Relaxed surfaces of NdCrO3 (Pnma)

Miller indices refer to the conventional cell with roughly a = 5.5 Å, b = 7.7 Å, c = 5.4 Å. A slab's termination, or an adsorbate's site, needn't be the most stable one. Unless it was free, the lattice is the bulk crystal's, which may come from another functional.

A (100) slab with H added as an adsorbate (8 Cr, 1 H, 8 Nd and 24 O atoms, net moment 1 μB), relaxed in r2SCAN+U with the first 12 atoms held:
41
Lattice="5.4275 0 0 0 7.714 0 0 0 26.1275" pbc="T T F"
O 1.765 3.977 6.74
O 1.765 7.597 6.74
Nd 2.564 1.93 7.546
O 5.037 5.787 7.536
Cr 0.142 3.934 7.724
Cr 0.142 7.64 7.724
O 0.264 1.93 7.756
Nd 2.682 5.787 7.858
O 3.858 0.295 8.823
O 3.858 3.565 8.823
O 1.07 4.179 9.345
O 1.07 7.395 9.345
Nd 5.284 1.93 10.154
O 3.113 5.784 10.338
O 2.256 1.931 10.404
Cr 2.696 3.878 10.421
Cr 2.697 7.695 10.408
Nd 0 5.791 10.751
O 4.258 0.315 11.582
O 4.25 3.531 11.614
O 1.527 4.192 12.049
O 1.543 7.405 12.032
Nd 2.724 1.906 12.848
Cr 5.381 0.034 13.229
Cr 5.403 3.835 13.246
O 4.942 5.783 13.208
O 0.429 1.936 13.321
Nd 2.563 5.827 13.466
O 3.8 0.398 14.285
O 3.766 3.443 14.344
O 1.084 7.443 14.849
O 1.117 4.135 14.859
Nd 5.248 1.867 15.773
O 2.995 5.744 15.829
Cr 2.822 3.859 15.917
Cr 2.684 7.675 16.095
Nd 5.269 5.839 16.171
O 2.249 1.973 16.535
O 4.399 3.733 16.946
O 4.425 0.116 16.999
H 2.602 1.982 17.439

A (100) slab with H added as an adsorbate (8 Cr, 1 H, 8 Nd and 24 O atoms, net moment 1 μB), relaxed in r2SCAN+U with the first 12 atoms held:
41
Lattice="5.4275 0 0 0 7.714 0 0 0 26.1275" pbc="T T F"
O 1.765 3.977 6.74
O 1.765 7.597 6.74
Nd 2.564 1.93 7.546
O 5.037 5.787 7.536
Cr 0.142 3.934 7.724
Cr 0.142 7.64 7.724
O 0.264 1.93 7.756
Nd 2.682 5.787 7.858
O 3.858 0.295 8.823
O 3.858 3.565 8.823
O 1.07 4.179 9.345
O 1.07 7.395 9.345
Nd 5.279 1.926 10.169
O 2.243 1.93 10.444
Cr 2.694 3.862 10.418
O 3.097 5.789 10.363
Cr 2.689 7.713 10.428
Nd 5.413 5.788 10.708
O 4.227 0.346 11.627
O 4.246 3.529 11.594
O 1.533 4.159 12.009
O 1.512 7.393 12.017
Nd 2.712 1.955 12.971
O 4.947 5.79 13.125
Cr 5.401 0.002 13.222
Cr 5.385 3.854 13.206
O 0.38 1.924 13.364
Nd 2.568 5.752 13.367
O 3.758 0.22 14.318
O 3.815 3.599 14.278
O 1.129 4.256 14.793
O 1.17 7.309 14.777
Nd 5.256 2.025 15.797
Cr 2.756 0.118 15.922
O 2.231 1.906 15.95
Cr 2.646 3.845 16.085
Nd 5.348 5.781 16.144
O 2.417 5.888 16.698
O 4.397 0.106 16.888
O 4.424 3.849 16.955
H 2.811 5.871 17.582

A (100) slab with H added as an adsorbate (8 Cr, 1 H, 8 Nd and 24 O atoms, net moment 1 μB), relaxed in r2SCAN+U with the first 12 atoms held:
41
Lattice="5.4275 0 0 0 7.714 0 0 0 26.1275" pbc="T T F"
O 1.765 3.977 6.74
O 1.765 7.597 6.74
Nd 2.564 1.93 7.546
O 5.037 5.787 7.536
Cr 0.142 3.934 7.724
Cr 0.142 7.64 7.724
O 0.264 1.93 7.756
Nd 2.682 5.787 7.858
O 3.858 0.295 8.823
O 3.858 3.565 8.823
O 1.07 4.179 9.345
O 1.07 7.395 9.345
Nd 5.284 1.925 10.16
O 3.115 5.79 10.329
O 2.255 1.929 10.436
Cr 2.699 3.877 10.409
Cr 2.693 7.698 10.428
Nd 0.001 5.79 10.736
O 4.238 0.324 11.621
O 4.261 3.552 11.566
O 1.552 4.174 12.023
O 1.532 7.37 12.051
Nd 2.728 1.962 12.906
Cr 5.403 0.025 13.219
Cr 5.384 3.832 13.179
O 4.953 5.795 13.224
O 0.405 1.926 13.262
Nd 2.566 5.727 13.487
O 3.821 3.538 14.256
O 3.818 0.366 14.388
O 1.078 4.117 14.809
O 1.102 7.438 14.836
Nd 5.31 2.053 15.721
Cr 2.694 0.093 15.873
O 2.909 5.84 15.882
Nd 5.199 5.663 15.997
Cr 2.652 3.827 16.127
O 2.184 1.879 16.206
O 4.467 3.757 16.971
O 4.398 0.16 17.071
H 4.184 0.401 17.977

A (100) slab with H added as an adsorbate (8 Cr, 1 H, 8 Nd and 24 O atoms, net moment 1 μB), relaxed in r2SCAN+U with the first 12 atoms held:
41
Lattice="5.4275 0 0 0 7.714 0 0 0 26.1275" pbc="T T F"
O 1.765 3.977 6.74
O 1.765 7.597 6.74
Nd 2.564 1.93 7.546
O 5.037 5.787 7.536
Cr 0.142 3.934 7.724
Cr 0.142 7.64 7.724
O 0.264 1.93 7.756
Nd 2.682 5.787 7.858
O 3.858 0.295 8.823
O 3.858 3.565 8.823
O 1.07 4.179 9.345
O 1.07 7.395 9.345
Nd 5.285 1.93 10.158
O 3.111 5.786 10.329
O 2.258 1.93 10.437
Cr 2.694 3.875 10.422
Cr 2.696 7.698 10.416
Nd 0 5.793 10.732
O 4.251 0.313 11.59
O 4.248 3.539 11.595
O 1.534 4.201 12.037
O 1.549 7.397 12.031
Nd 2.729 1.895 12.913
Cr 5.39 0.03 13.208
Cr 5.398 3.842 13.187
O 4.957 5.787 13.221
O 0.403 1.941 13.265
Nd 2.566 5.812 13.48
O 3.861 0.356 14.336
O 3.768 3.542 14.294
O 1.091 4.13 14.814
O 1.087 7.43 14.813
Nd 5.345 1.961 15.701
Cr 2.801 3.771 15.915
O 2.929 5.753 15.875
Nd 5.223 5.746 15.97
Cr 2.608 0.032 16.065
O 2.217 1.968 16.153
O 4.45 3.726 16.89
O 4.407 0.135 17.128
H 4.282 0.343 18.057

A (100) slab (8 Cr, 8 Nd and 24 O atoms), relaxed in r2SCAN+U with the first 12 atoms held:
40
Lattice="5.4275 0 0 0 7.714 0 0 0 26.1275" pbc="T T F"
O 1.765 3.977 6.74
O 1.765 7.597 6.74
Nd 2.564 1.93 7.546
O 5.037 5.787 7.536
Cr 0.142 3.934 7.724
Cr 0.142 7.64 7.724
O 0.264 1.93 7.756
Nd 2.682 5.787 7.858
O 3.858 0.295 8.823
O 3.858 3.565 8.823
O 1.07 4.179 9.345
O 1.07 7.395 9.345
Nd 5.283 1.93 10.159
O 3.107 5.787 10.333
O 2.259 1.93 10.432
Cr 2.697 3.875 10.417
Cr 2.697 7.699 10.417
Nd 5.423 5.787 10.734
O 4.253 0.318 11.597
O 4.253 3.542 11.597
O 1.54 4.176 12.03
O 1.539 7.398 12.03
Nd 2.709 1.93 12.894
Cr 5.412 0.018 13.21
Cr 5.412 3.841 13.211
O 4.975 5.787 13.197
O 0.394 1.93 13.293
Nd 2.57 5.786 13.467
O 3.788 0.323 14.284
O 3.787 3.538 14.283
O 1.149 4.152 14.803
O 1.149 7.422 14.803
Nd 5.395 1.929 15.772
Cr 2.857 0.077 15.902
Cr 2.856 3.782 15.902
O 2.978 5.787 15.871
O 2.324 1.929 16.092
Nd 5.278 5.786 16.077
O 4.482 0.119 16.887
O 4.48 3.74 16.887
